Relaxed structures from a DFT study of interstitial H at the intrinsic stacking fault on (111) in AlP (F-43m)

They can include metastable forms and reference structures, such as a clean host or a free molecule. Learned potentials proposed many of the starting structures, and made any amorphous part.

A guest at one site (Al96HP96, charge +1), relaxed in r2SCAN:
193
Lattice="11.6211 -6.7095 0 0 13.4189 0 0 0 25.3224" pbc="T T T"
P 5.805 -3.351 2.351
P 9.683 -3.354 2.354
P 0 0 2.355
P 3.875 0.001 2.354
P 7.747 0 2.357
P 1.938 3.356 2.354
P 5.816 3.358 2.351
P 9.684 3.353 2.354
P 0 6.703 2.351
P 3.874 6.709 2.357
P 7.746 6.71 2.354
P 1.937 10.063 2.354
Al 7.741 -4.469 3.124
Al 1.938 -1.119 3.131
Al 5.811 -1.117 3.139
Al 9.683 -1.118 3.139
Al 0 2.238 3.131
Al 3.88 2.24 3.124
Al 7.748 2.236 3.139
Al 1.938 5.591 3.139
Al 5.81 5.592 3.139
Al 9.683 5.591 3.131
Al 0 8.939 3.124
Al 3.873 8.945 3.139
P 7.726 -4.46 5.498
P 1.939 -1.119 5.511
P 5.81 -1.116 5.516
P 9.683 -1.119 5.517
P 0 2.239 5.511
P 3.895 2.249 5.498
P 7.749 2.236 5.516
P 1.938 5.59 5.516
P 5.811 5.594 5.516
P 9.682 5.591 5.511
P 0 8.922 5.498
P 3.871 8.946 5.516
Al 9.658 -5.575 6.247
Al 1.963 1.134 6.247
Al 0 11.153 6.246
Al 3.878 -2.239 6.298
Al 7.746 -2.231 6.303
Al 5.816 1.117 6.303
Al 9.681 1.115 6.303
Al 0 4.478 6.298
Al 3.875 4.479 6.303
Al 7.743 4.471 6.298
Al 1.94 7.824 6.303
Al 5.805 7.827 6.303
P 9.633 -5.56 8.639
P 1.988 1.149 8.639
P 0 11.127 8.638
P 3.882 -2.242 8.676
P 7.746 -2.235 8.68
P 5.811 1.119 8.679
P 9.685 1.119 8.68
P 0 4.485 8.676
P 3.874 4.474 8.679
P 7.739 4.468 8.676
P 1.936 7.829 8.68
P 5.81 7.829 8.679
Al 0 0.005 8.916
Al 5.817 -3.358 9.485
Al 9.69 -3.326 9.479
Al 3.894 -0.019 9.479
Al 7.747 0.001 9.479
Al 9.659 3.348 9.48
Al 1.931 3.384 9.479
Al 5.804 3.351 9.485
Al 0 6.718 9.485
Al 3.873 6.711 9.479
Al 7.727 6.691 9.479
Al 1.962 10.058 9.48
H 11.62 6.648 10.782
P 5.81 -3.355 11.862
P 9.685 -3.348 11.857
P 3.879 -0.006 11.857
P 7.747 0 11.856
P 1.935 3.361 11.857
P 5.811 3.354 11.862
P 9.679 3.353 11.859
P 0 6.709 11.862
P 3.873 6.709 11.856
P 7.741 6.704 11.857
P 1.942 10.063 11.859
P 0 13.414 12.209
Al 7.742 -2.231 12.662
Al 5.818 1.119 12.662
Al 9.681 1.111 12.662
Al 2.023 1.167 12.724
Al 0 4.477 12.672
Al 3.879 4.478 12.662
Al 7.743 4.469 12.672
Al 1.939 7.82 12.662
Al 5.803 7.829 12.662
Al 9.598 7.876 12.724
Al 0 11.081 12.737
Al 3.877 11.179 12.672
P 7.747 -2.237 15.036
P 5.811 1.117 15.036
P 9.683 1.116 15.037
P 0 4.471 15.043
P 3.874 4.473 15.036
P 7.748 4.472 15.044
P 1.938 7.825 15.037
P 5.809 7.827 15.036
P 3.873 11.181 15.044
P 9.674 -5.587 15.08
P 1.946 1.123 15.08
P 0 11.166 15.091
Al 5.812 -3.357 15.832
Al 9.681 -3.341 15.848
Al 3.888 -0.006 15.848
Al 7.747 -0.001 15.831
Al 1.94 3.368 15.848
Al 5.809 3.353 15.832
Al 0 6.711 15.832
Al 3.874 6.708 15.831
Al 7.733 6.704 15.848
Al 9.671 3.342 15.852
Al 1.95 10.051 15.852
Al 0 13.417 15.858
P 5.811 -3.356 18.199
P 9.683 -3.351 18.21
P 0 0 18.216
P 3.877 -0.002 18.21
P 7.747 -0.001 18.198
P 1.937 3.358 18.21
P 5.809 3.353 18.199
P 9.68 3.35 18.213
P 0 6.71 18.199
P 3.874 6.709 18.198
P 7.743 6.707 18.21
P 1.941 10.06 18.213
Al 7.746 -4.473 18.995
Al 1.941 -1.121 18.998
Al 5.815 -1.121 18.995
Al 9.684 -1.114 18.995
Al 0 2.24 18.997
Al 3.875 2.237 18.995
Al 7.742 2.233 18.996
Al 1.937 5.596 18.995
Al 5.806 5.588 18.995
Al 9.68 5.588 18.998
Al 0 8.943 18.996
Al 3.879 8.942 18.996
P 7.747 -4.473 21.363
P 1.937 -1.119 21.364
P 5.812 -1.12 21.362
P 9.684 -1.117 21.362
P 0 2.237 21.364
P 3.874 2.236 21.363
P 7.745 2.235 21.363
P 1.937 5.593 21.362
P 5.809 5.59 21.362
P 9.684 5.591 21.364
P 0 8.945 21.364
P 3.875 8.944 21.363
Al 9.684 -5.591 22.149
Al 3.875 -2.238 22.147
Al 7.748 -2.237 22.15
Al 1.937 1.118 22.149
Al 5.81 1.117 22.15
Al 9.683 1.118 22.15
Al 0 4.474 22.147
Al 3.873 4.473 22.15
Al 7.746 4.472 22.147
Al 1.937 7.828 22.15
Al 5.811 7.826 22.15
Al 0 11.181 22.149
P 9.684 -5.591 24.52
P 3.873 -2.236 24.517
P 7.747 -2.236 24.52
P 1.937 1.118 24.52
P 5.811 1.118 24.52
P 9.684 1.118 24.52
P 0 4.472 24.517
P 3.874 4.473 24.52
P 7.748 4.473 24.517
P 1.937 7.827 24.52
P 5.81 7.827 24.52
P 0 11.182 24.52
Al 5.809 -3.354 25.301
Al 9.684 -3.354 25.302
Al 0 0 25.303
Al 3.874 -0.001 25.302
Al 7.747 0 25.305
Al 1.937 3.355 25.302
Al 5.812 3.356 25.301
Al 9.684 3.354 25.302
Al 0 6.707 25.301
Al 3.874 6.709 25.305
Al 7.747 6.709 25.302
Al 1.937 10.064 25.302

A guest at one site (Al96HP96, charge +1), relaxed in r2SCAN:
193
Lattice="11.6211 -6.7095 0 0 13.4189 0 0 0 25.3224" pbc="T T T"
P 5.815 -3.358 2.355
P 9.688 -3.357 2.362
P 0.002 -0.001 2.36
P 3.876 -0.002 2.359
P 7.752 -0.002 2.355
P 1.939 3.353 2.36
P 5.812 3.351 2.358
P 9.691 3.356 2.355
P 0.003 6.709 2.361
P 3.876 6.702 2.355
P 7.749 6.706 2.361
P 1.941 10.064 2.358
Al 7.75 -4.476 3.143
Al 1.939 -1.119 3.143
Al 5.816 -1.121 3.136
Al 9.688 -1.12 3.143
Al 0.005 2.233 3.148
Al 3.875 2.234 3.143
Al 7.755 2.236 3.132
Al 1.94 5.589 3.144
Al 5.813 5.586 3.143
Al 9.687 5.59 3.144
Al 0.005 8.946 3.143
Al 3.878 8.939 3.132
P 7.752 -4.477 5.518
P 1.943 -1.122 5.521
P 5.819 -1.123 5.511
P 9.69 -1.121 5.518
P 0.009 2.231 5.527
P 3.88 2.233 5.521
P 7.765 2.238 5.504
P 1.941 5.587 5.52
P 5.815 5.583 5.52
P 9.69 5.589 5.52
P 0.009 8.946 5.519
P 3.881 8.93 5.504
Al 9.689 -5.593 6.301
Al 7.754 -2.241 6.299
Al 1.947 1.112 6.308
Al 5.831 1.12 6.273
Al 9.694 1.117 6.297
Al 0.004 4.47 6.301
Al 3.877 4.469 6.304
Al 7.754 4.469 6.3
Al 1.944 7.824 6.3
Al 5.817 7.82 6.297
Al 0.004 11.181 6.304
Al 3.882 11.164 6.273
P 5.852 1.127 8.645
P 3.886 11.143 8.646
P 9.688 -5.591 8.679
P 7.754 -2.241 8.677
P 1.96 1.105 8.702
P 9.7 1.12 8.673
P 0.001 4.469 8.68
P 3.875 4.468 8.686
P 7.755 4.466 8.678
P 1.946 7.824 8.678
P 5.817 7.813 8.674
P 0.004 11.183 8.686
Al 3.933 -0.034 9.349
Al 9.686 -3.356 9.474
Al 0.002 0.003 9.456
Al 7.772 -0.003 9.459
Al 1.934 3.352 9.456
Al 5.816 3.355 9.465
Al 9.689 3.352 9.476
Al 0.01 6.71 9.466
Al 3.878 6.706 9.476
Al 7.752 6.701 9.466
Al 5.825 10.045 9.46
Al 1.939 10.059 9.465
P 4.162 -0.164 11.741
P 7.786 -0.009 11.846
P 0.002 6.736 11.848
P 7.723 6.696 11.849
P 5.833 10.04 11.846
P 9.685 -3.356 11.86
P 1.919 3.418 11.852
P 5.802 3.361 11.852
P 9.681 3.362 11.859
P 3.866 6.706 11.859
P 11.556 6.691 11.851
P 1.925 10.067 11.852
H 2.977 0.557 12.073
Al 7.752 -2.24 12.664
Al 11.586 -2.183 12.664
Al 9.698 1.133 12.662
Al 5.919 1.158 12.681
Al 3.883 4.485 12.688
Al 7.745 4.472 12.663
Al 11.613 4.457 12.688
Al 1.937 7.829 12.663
Al 5.803 7.811 12.661
Al 9.62 7.83 12.664
Al 3.886 11.073 12.683
Al 1.479 1.379 12.854
P 7.738 -2.232 15.037
P 11.607 -2.226 15.04
P 5.811 1.128 15.04
P 9.677 1.125 15.037
P 7.74 4.477 15.037
P 1.93 7.831 15.038
P 5.801 7.83 15.036
P 9.667 7.834 15.04
P 3.864 11.177 15.042
P 1.906 1.135 15.111
P 3.867 4.477 15.054
P 11.614 4.476 15.054
Al 9.671 -3.348 15.838
Al 3.887 -0.008 15.819
Al 7.749 0.001 15.837
Al 11.612 0.012 15.838
Al 5.809 3.365 15.844
Al 9.672 3.356 15.839
Al 3.866 6.719 15.839
Al 7.732 6.711 15.837
Al 1.926 10.06 15.845
Al 5.81 10.062 15.837
Al 1.922 3.397 15.869
Al 11.577 6.701 15.869
P 5.803 -3.351 18.201
P 9.675 -3.35 18.202
P 3.863 0.006 18.185
P 7.741 0.004 18.201
P 11.613 0.006 18.202
P 1.926 3.366 18.223
P 5.806 3.358 18.205
P 9.676 3.358 18.204
P 3.867 6.714 18.204
P 7.738 6.713 18.202
P 11.606 6.712 18.223
P 1.931 10.066 18.206
Al 11.608 -4.466 19.004
Al 5.802 -1.114 18.988
Al 9.678 -1.114 18.996
Al 3.869 2.241 18.994
Al 7.742 2.239 18.998
Al 11.613 2.24 18.997
Al 1.929 5.605 19.005
Al 5.803 5.596 18.997
Al 9.668 5.591 19.005
Al 3.869 8.949 18.998
Al 7.74 8.949 18.996
Al 1.931 12.302 18.994
P 7.743 -4.471 21.362
P 11.615 -4.47 21.369
P 1.935 -1.115 21.36
P 5.805 -1.115 21.356
P 9.68 -1.116 21.362
P 3.87 2.236 21.36
P 7.743 2.238 21.364
P 11.617 2.239 21.363
P 1.932 5.596 21.369
P 5.806 5.592 21.363
P 9.677 5.593 21.369
P 3.87 8.948 21.364
Al 7.743 -2.234 22.149
Al 3.871 -2.234 22.151
Al 11.616 -2.233 22.156
Al 1.933 1.12 22.153
Al 5.807 1.119 22.151
Al 9.681 1.12 22.153
Al 3.87 4.473 22.151
Al 7.741 4.473 22.156
Al 11.618 4.476 22.151
Al 1.933 7.832 22.156
Al 5.807 7.829 22.153
Al 9.678 7.83 22.156
P 9.682 -5.591 24.525
P 3.874 -2.236 24.521
P 7.747 -2.237 24.519
P 11.62 -2.235 24.525
P 1.936 1.118 24.522
P 5.81 1.117 24.521
P 9.685 1.119 24.522
P 3.872 4.47 24.52
P 7.746 4.472 24.524
P 1.936 7.829 24.524
P 5.81 7.826 24.522
P 0.001 11.184 24.52
Al 5.811 -3.355 25.306
Al 9.684 -3.355 25.311
Al 0 0.001 25.309
Al 3.873 0 25.309
Al 7.748 -0.001 25.306
Al 1.936 3.354 25.309
Al 5.809 3.353 25.308
Al 9.686 3.356 25.306
Al 0 6.711 25.311
Al 3.873 6.707 25.306
Al 7.746 6.708 25.311
Al 1.937 10.066 25.308

A guest at one site (Al96HP96, charge +1), relaxed in r2SCAN:
193
Lattice="11.6211 -6.7095 0 0 13.4189 0 0 0 25.3224" pbc="T T T"
Al 9.676 -3.352 0.012
Al 3.847 0.034 0.011
Al 7.742 0.01 0.008
Al 11.604 0.002 0.01
Al 1.922 3.369 0.011
Al 5.797 3.367 0.012
Al 9.666 3.359 0.01
Al 3.856 6.708 0.011
Al 7.741 6.71 0.011
Al 11.6 6.716 0.011
Al 5.815 10.044 0.011
Al 1.887 10.049 0.052
P 11.607 -6.703 2.375
P 5.799 -3.348 2.373
P 9.672 -3.348 2.376
P 3.862 0.007 2.373
P 7.737 0.007 2.372
P 11.608 0.005 2.375
P 1.925 3.362 2.376
P 5.799 3.361 2.376
P 9.671 3.361 2.375
P 3.861 6.714 2.375
P 7.736 6.716 2.376
P 1.917 10.066 2.402
Al 7.737 -4.468 3.169
Al 11.609 -4.466 3.168
Al 1.922 -1.107 3.171
Al 5.801 -1.11 3.166
Al 9.673 -1.112 3.169
Al 3.862 2.245 3.169
Al 7.735 2.243 3.169
Al 11.598 2.237 3.179
Al 1.924 5.598 3.17
Al 5.799 5.598 3.168
Al 9.672 5.597 3.17
Al 3.865 8.948 3.171
P 7.737 -4.465 5.535
P 11.611 -4.465 5.535
P 1.928 -1.109 5.537
P 5.801 -1.11 5.533
P 9.674 -1.11 5.535
P 3.864 2.244 5.535
P 7.737 2.244 5.535
P 11.608 2.243 5.543
P 1.927 5.599 5.536
P 5.801 5.599 5.535
P 9.674 5.599 5.536
P 3.865 8.954 5.537
Al 9.675 -5.583 6.325
Al 3.865 -2.228 6.324
Al 7.738 -2.228 6.325
Al 11.611 -2.229 6.325
Al 1.927 1.128 6.326
Al 5.801 1.126 6.325
Al 9.672 1.125 6.329
Al 3.864 4.481 6.325
Al 7.738 4.481 6.325
Al 11.611 4.482 6.326
Al 1.928 7.835 6.326
Al 5.802 7.835 6.326
P 9.677 -5.581 8.694
P 3.867 -2.227 8.694
P 7.74 -2.227 8.694
P 11.614 -2.228 8.693
P 1.93 1.128 8.695
P 5.803 1.127 8.694
P 9.676 1.127 8.697
P 3.867 4.482 8.694
P 7.74 4.483 8.693
P 11.615 4.483 8.694
P 1.931 7.837 8.694
P 5.804 7.837 8.695
Al 11.614 -6.699 9.487
Al 5.804 -3.345 9.487
Al 9.677 -3.345 9.487
Al 3.867 0.01 9.487
Al 7.74 0.009 9.488
Al 11.615 0.009 9.485
Al 1.93 3.365 9.487
Al 5.804 3.364 9.487
Al 9.677 3.366 9.485
Al 3.868 6.719 9.487
Al 7.741 6.719 9.487
Al 1.931 10.074 9.486
P 11.617 -6.697 11.865
P 5.806 -3.344 11.866
P 9.68 -3.344 11.866
P 3.869 0.011 11.866
P 7.743 0.011 11.868
P 11.62 0.009 11.863
P 1.933 3.366 11.866
P 5.806 3.366 11.866
P 9.68 3.369 11.863
P 3.871 6.72 11.865
P 7.744 6.721 11.866
P 1.933 10.075 11.866
Al 9.685 1.132 12.644
Al 9.68 -5.58 12.655
Al 3.87 -2.225 12.654
Al 7.744 -2.226 12.654
Al 11.617 -2.226 12.654
Al 1.933 1.13 12.653
Al 5.806 1.13 12.654
Al 3.87 4.484 12.655
Al 7.743 4.484 12.654
Al 11.617 4.486 12.652
Al 1.934 7.838 12.652
Al 5.807 7.839 12.653
P 9.683 -5.579 15.038
P 3.872 -2.224 15.038
P 7.746 -2.225 15.037
P 11.619 -2.224 15.037
P 1.934 1.132 15.035
P 5.808 1.132 15.037
P 9.695 1.138 15.023
P 3.872 4.486 15.038
P 7.745 4.486 15.037
P 11.62 4.489 15.034
P 1.938 7.839 15.034
P 5.81 7.838 15.035
Al 5.808 -3.346 15.812
Al 9.684 -3.343 15.818
Al -0.001 0.014 15.817
Al 3.869 0.014 15.812
Al 7.76 0.021 15.788
Al 1.935 3.368 15.818
Al 5.809 3.369 15.818
Al 9.684 3.37 15.814
Al 0.002 6.722 15.814
Al 3.873 6.722 15.818
Al 7.746 6.722 15.818
Al 1.933 10.075 15.808
P 5.81 -3.348 18.197
P 9.686 -3.345 18.196
P 0.002 0.015 18.197
P 3.868 0.016 18.197
P 7.787 0.036 18.162
P 1.936 3.367 18.195
P 5.808 3.371 18.196
P 9.688 3.374 18.191
P 0.007 6.723 18.191
P 3.875 6.724 18.197
P 7.746 6.723 18.195
P 1.925 10.071 18.188
Al 5.845 -1.085 18.86
Al 7.753 -4.463 18.981
Al 9.7 -1.11 18.973
Al 0.002 2.249 18.985
Al 11.611 2.244 18.983
Al 3.873 2.256 18.981
Al 7.75 2.267 18.973
Al 1.939 5.602 18.978
Al 5.811 5.607 18.985
Al 9.683 5.608 18.978
Al 3.858 8.963 18.961
Al 1.932 12.299 18.961
P 6.1 -0.937 21.236
P 11.614 -4.468 21.361
P 9.721 -1.097 21.352
P 3.861 2.246 21.36
P 11.617 2.248 21.362
P 7.773 2.278 21.352
P 1.935 5.578 21.354
P 5.8 5.603 21.361
P 9.66 5.617 21.354
P 3.852 8.892 21.351
P 7.737 8.951 21.36
P 1.868 12.329 21.351
H 4.921 -1.618 21.664
Al 9.68 -5.579 22.163
Al 7.852 -2.262 22.181
Al 1.926 1.146 22.181
Al 9.687 1.133 22.166
Al 5.829 1.242 22.181
Al 0.011 4.471 22.163
Al 3.87 4.483 22.163
Al 7.739 4.504 22.163
Al 11.555 4.478 22.164
Al 1.897 7.788 22.164
Al 5.817 7.824 22.181
Al 3.416 10.932 22.347
P 7.734 -2.229 24.536
P 11.607 -2.231 24.531
P 1.913 1.13 24.539
P 5.799 1.123 24.536
P 9.674 1.126 24.532
P 3.861 4.477 24.531
P 7.734 4.478 24.531
P 11.603 4.479 24.534
P 1.921 7.83 24.534
P 5.798 7.821 24.539
P 9.669 7.835 24.531
P 3.846 11.18 24.601

A guest at one site (Al96HP96, charge +1), relaxed in r2SCAN:
193
Lattice="11.6211 -6.7095 0 0 13.4189 0 0 0 25.3224" pbc="T T T"
Al 5.84 -3.364 0.004
Al 9.677 -3.359 0.022
Al 3.97 -0.079 0.023
Al 7.757 -0.003 0.005
Al 11.606 0.054 0.006
Al 5.838 3.35 0.022
Al 9.675 3.346 0.004
Al 11.545 6.631 0.023
Al 7.758 6.707 0.005
Al 3.91 6.763 0.006
Al 1.947 10.054 0.007
Al 1.947 3.876 0.188
P 5.82 -3.346 2.372
P 9.684 -3.341 2.381
P 0.012 0.007 2.377
P 3.883 0.007 2.377
P 7.756 0.009 2.373
P 1.947 3.379 2.442
P 5.831 3.368 2.381
P 9.695 3.363 2.372
P 0.008 6.721 2.375
P 3.886 6.721 2.375
P 7.76 6.718 2.373
P 1.947 10.069 2.373
Al 7.749 -4.468 3.175
Al 11.6 -4.468 3.175
Al 1.947 -1.119 3.172
Al 5.826 -1.113 3.176
Al 9.69 -1.103 3.175
Al 3.915 2.242 3.175
Al 7.766 2.241 3.175
Al 1.947 5.641 3.215
Al 5.825 5.606 3.175
Al 9.689 5.596 3.176
Al 0.008 8.959 3.174
Al 3.886 8.959 3.174
P 7.757 -4.467 5.54
P 1.947 -1.113 5.536
P 5.821 -1.112 5.54
P 9.693 -1.111 5.539
P 0.01 2.242 5.537
P 3.884 2.242 5.537
P 7.758 2.242 5.539
P 5.822 5.599 5.539
P 9.695 5.597 5.54
P 0.009 8.953 5.539
P 3.885 8.953 5.539
P 1.947 5.606 5.566
Al 9.692 -5.586 6.332
Al 3.884 -2.23 6.332
Al 7.757 -2.231 6.332
Al 1.947 1.121 6.329
Al 5.823 1.123 6.332
Al 9.695 1.125 6.333
Al 0.005 4.479 6.335
Al 3.89 4.479 6.335
Al 7.758 4.479 6.332
Al 1.947 7.847 6.343
Al 5.821 7.835 6.333
Al 0.01 11.189 6.332
P 9.695 -5.587 8.698
P 3.884 -2.232 8.698
P 7.757 -2.233 8.698
P 1.947 1.122 8.696
P 5.821 1.122 8.698
P 9.694 1.122 8.699
P 0.009 4.475 8.7
P 3.885 4.475 8.7
P 7.758 4.477 8.698
P 1.947 7.834 8.706
P 5.821 7.832 8.699
P 0.01 11.187 8.698
Al 5.821 -3.351 9.494
Al 9.693 -3.352 9.495
Al 0.01 0.004 9.494
Al 3.884 0.004 9.494
Al 7.757 0.003 9.494
Al 1.947 3.357 9.493
Al 5.822 3.358 9.495
Al 9.695 3.358 9.494
Al 0.009 6.713 9.495
Al 3.885 6.713 9.495
Al 7.758 6.713 9.494
Al 1.947 10.071 9.498
P 5.821 -3.354 11.87
P 9.694 -3.355 11.871
P 0.01 0.001 11.87
P 3.884 0.001 11.87
P 7.757 0 11.87
P 1.947 3.354 11.869
P 5.821 3.355 11.871
P 9.694 3.355 11.87
P 0.009 6.709 11.87
P 3.885 6.709 11.87
P 7.758 6.71 11.87
P 1.947 10.065 11.873
Al 9.694 -5.592 12.661
Al 3.885 -2.236 12.661
Al 7.757 -2.236 12.662
Al 1.947 1.118 12.662
Al 5.821 1.118 12.661
Al 9.694 1.118 12.661
Al 0.01 4.472 12.661
Al 3.884 4.472 12.661
Al 7.758 4.473 12.662
Al 1.947 7.826 12.658
Al 5.821 7.828 12.661
Al 0.009 11.183 12.661
P 9.693 -5.595 15.04
P 3.885 -2.239 15.04
P 7.757 -2.239 15.041
P 1.947 1.115 15.041
P 5.822 1.115 15.04
P 9.694 1.116 15.04
P 0.01 4.469 15.04
P 3.884 4.469 15.04
P 7.758 4.47 15.041
P 1.947 7.82 15.035
P 5.821 7.825 15.04
P 0.01 11.18 15.04
Al 5.821 -3.358 15.823
Al 9.694 -3.358 15.821
Al 0.009 -0.003 15.822
Al 3.885 -0.003 15.822
Al 7.758 -0.003 15.823
Al 1.947 3.351 15.822
Al 5.821 3.351 15.821
Al 9.694 3.352 15.823
Al 0.009 6.705 15.82
Al 3.885 6.705 15.82
Al 7.757 6.706 15.823
Al 1.947 10.056 15.812
P 5.821 -3.36 18.199
P 9.693 -3.36 18.197
P 0.009 -0.006 18.198
P 3.885 -0.006 18.198
P 7.758 -0.005 18.199
P 1.947 3.349 18.199
P 5.823 3.349 18.197
P 9.694 3.349 18.199
P 0.008 6.702 18.195
P 3.886 6.702 18.195
P 7.757 6.704 18.199
P 1.947 10.045 18.184
Al 7.757 -4.479 18.981
Al 5.822 -1.124 18.981
Al 9.694 -1.125 18.981
Al 0.007 2.233 18.975
Al 3.887 2.233 18.975
Al 7.758 2.23 18.981
Al 1.947 5.588 18.971
Al 5.821 5.584 18.981
Al 9.693 5.585 18.981
Al 0.009 8.937 18.977
Al 3.886 8.937 18.977
Al 1.947 12.278 18.952
P 1.947 12.248 21.326
P 7.759 -4.479 21.359
P 5.825 -1.125 21.36
P 9.695 -1.128 21.36
P 0.005 2.233 21.361
P 3.889 2.233 21.361
P 7.756 2.23 21.359
P 1.947 5.598 21.352
P 5.821 5.582 21.36
P 9.69 5.584 21.36
P 0.007 8.933 21.355
P 3.887 8.932 21.355
Al 1.947 1.072 22.024
Al 7.759 -2.246 22.149
Al 5.826 1.108 22.145
Al 9.691 1.111 22.142
Al 0.021 4.478 22.125
Al 3.873 4.478 22.125
Al 7.756 4.464 22.149
Al 11.618 4.455 22.137
Al 1.947 7.832 22.147
Al 5.824 7.82 22.142
Al 9.689 7.817 22.145
Al 3.897 11.164 22.137
P 1.947 0.776 24.4
P 9.692 -5.585 24.523
P 7.762 -2.234 24.525
P 11.584 -2.191 24.515
P 5.823 1.124 24.523
P 9.672 1.126 24.518
P 11.62 4.43 24.516
P 3.931 4.518 24.515
P 7.754 4.475 24.525
P 1.947 7.825 24.525
P 5.843 7.835 24.518
P 3.896 11.139 24.516
H 1.951 2.137 24.829

A guest at one site (Al96HP96, charge +1), relaxed in r2SCAN:
193
Lattice="11.6211 -6.7095 0 0 13.4189 0 0 0 25.3224" pbc="T T T"
P 5.807 -3.347 2.357
P 9.684 -3.348 2.357
P 0.001 0.005 2.361
P 3.872 0.006 2.36
P 7.747 0.005 2.363
P 1.938 3.362 2.357
P 5.816 3.362 2.357
P 9.685 3.359 2.362
P 0.001 6.716 2.364
P 3.876 6.714 2.363
P 7.75 6.715 2.36
P 1.937 10.069 2.362
Al 7.744 -4.464 3.134
Al 1.937 -1.114 3.145
Al 5.808 -1.112 3.145
Al 9.685 -1.112 3.145
Al 0.001 2.244 3.138
Al 3.878 2.245 3.134
Al 7.749 2.242 3.146
Al 1.938 5.597 3.145
Al 5.814 5.597 3.145
Al 9.686 5.596 3.145
Al 0.001 8.954 3.149
Al 3.874 8.951 3.146
P 7.738 -4.457 5.506
P 1.938 -1.109 5.523
P 5.806 -1.108 5.521
P 9.684 -1.11 5.52
P 0.001 2.248 5.513
P 7.75 2.244 5.522
P 3.884 2.252 5.506
P 1.938 5.599 5.52
P 5.816 5.601 5.522
P 9.685 5.6 5.523
P 0.001 8.959 5.529
P 3.873 8.954 5.522
Al 9.673 -5.572 6.275
Al 3.873 -2.23 6.306
Al 7.744 -2.225 6.299
Al 1.949 1.137 6.275
Al 5.811 1.128 6.302
Al 9.685 1.125 6.303
Al 0.001 4.483 6.301
Al 3.878 4.484 6.299
Al 7.749 4.48 6.306
Al 1.937 7.835 6.303
Al 5.811 7.837 6.302
Al 0 11.197 6.309
P 9.656 -5.558 8.647
P 1.965 1.151 8.648
P 3.872 -2.231 8.687
P 7.738 -2.221 8.675
P 5.809 1.13 8.68
P 9.687 1.123 8.681
P 0.001 4.482 8.679
P 3.883 4.487 8.676
P 7.751 4.478 8.688
P 1.935 7.832 8.681
P 5.813 7.839 8.68
P 0 11.211 8.704
Al 0 0.07 9.351
Al 5.811 -3.347 9.477
Al 9.675 -3.329 9.461
Al 3.877 0.006 9.467
Al 7.743 0.011 9.468
Al 1.946 3.378 9.462
Al 5.811 3.362 9.478
Al 9.689 3.356 9.458
Al 0.001 6.714 9.476
Al 3.879 6.72 9.468
Al 7.745 6.716 9.467
Al 1.934 10.066 9.457
P 11.618 -6.375 11.743
P 9.672 -3.312 11.847
P 1.947 3.387 11.849
P 3.879 -0.01 11.854
P 7.724 -0.009 11.85
P 9.64 3.309 11.854
P 5.818 3.352 11.861
P 0.002 6.713 11.862
P 3.898 6.697 11.851
P 7.747 6.701 11.854
P 1.987 10.02 11.852
P 5.806 10.06 11.861
H 11.565 5.658 12.078
Al 9.596 -5.512 12.682
Al 3.892 -2.233 12.69
Al 7.728 -2.229 12.664
Al 5.81 1.121 12.665
Al 9.657 1.063 12.666
Al 2.026 1.184 12.686
Al 0.001 4.481 12.666
Al 3.891 4.476 12.663
Al 7.734 4.477 12.69
Al 1.967 7.774 12.666
Al 5.813 7.828 12.664
Al 0.005 10.658 12.856
P 7.746 -2.243 15.039
P 1.947 1.115 15.044
P 5.812 1.113 15.04
P 9.683 1.102 15.042
P 0.001 4.465 15.039
P 3.877 4.466 15.038
P 1.94 7.812 15.041
P 5.811 7.822 15.039
P 9.676 7.826 15.041
P 7.748 4.468 15.056
P 0.002 11.149 15.112
P 3.875 11.177 15.056
Al 9.684 -3.352 15.839
Al 0 0.018 15.821
Al 3.884 -0.005 15.847
Al 7.742 -0.011 15.84
Al 5.807 3.346 15.841
Al 1.939 3.357 15.839
Al 0.001 6.697 15.84
Al 3.881 6.698 15.839
Al 7.74 6.705 15.845
Al 5.816 10.055 15.841
Al 9.656 3.323 15.871
Al 1.967 10.033 15.871
P 9.685 -3.36 18.203
P 3.876 -0.004 18.208
P 7.747 -0.007 18.204
P 1.938 3.349 18.203
P 5.811 3.349 18.206
P 9.68 3.342 18.225
P 0.001 6.702 18.204
P 3.876 6.702 18.204
P 7.748 6.706 18.207
P 1.943 10.052 18.225
P 5.812 10.058 18.206
P 0.001 13.408 18.187
Al 5.812 -1.125 19
Al 9.684 -1.124 18.998
Al 0.001 2.23 18.99
Al 3.874 2.233 19
Al 7.74 2.225 19.007
Al 1.939 5.585 18.997
Al 5.811 5.585 18.999
Al 9.684 5.587 18.996
Al 0.001 8.933 19.006
Al 3.883 8.934 19.007
Al 7.749 8.943 19
Al 1.939 12.297 18.996
P 7.749 -4.475 21.366
P 5.81 -1.121 21.366
P 9.685 -1.121 21.364
P 0.001 2.232 21.358
P 3.874 2.235 21.366
P 7.746 2.232 21.371
P 1.938 5.588 21.364
P 5.812 5.589 21.365
P 9.687 5.59 21.362
P 0.001 8.941 21.371
P 3.877 8.941 21.371
P 1.936 12.299 21.362
Al 9.686 -5.593 22.153
Al 7.748 -2.238 22.155
Al 1.937 1.117 22.153
Al 5.809 1.115 22.158
Al 9.684 1.114 22.158
Al 0.001 4.47 22.151
Al 3.875 4.472 22.155
Al 7.75 4.471 22.153
Al 1.939 7.823 22.158
Al 5.814 7.825 22.158
Al 0.001 11.18 22.155
Al 3.873 11.181 22.153
P 9.686 -5.589 24.523
P 3.872 -2.234 24.522
P 7.747 -2.234 24.524
P 1.937 1.12 24.523
P 5.81 1.119 24.526
P 9.684 1.119 24.527
P 0.001 4.475 24.521
P 3.875 4.475 24.524
P 7.751 4.475 24.522
P 1.938 7.828 24.527
P 5.813 7.829 24.526
P 0.001 11.184 24.524
Al 5.809 -3.352 25.308
Al 9.685 -3.352 25.308
Al 0.001 0.002 25.311
Al 3.873 0.002 25.31
Al 7.747 0.002 25.313
Al 1.938 3.358 25.307
Al 5.814 3.358 25.308
Al 9.686 3.356 25.311
Al 0.001 6.711 25.313
Al 3.876 6.711 25.313
Al 7.75 6.711 25.31
Al 1.937 10.066 25.311
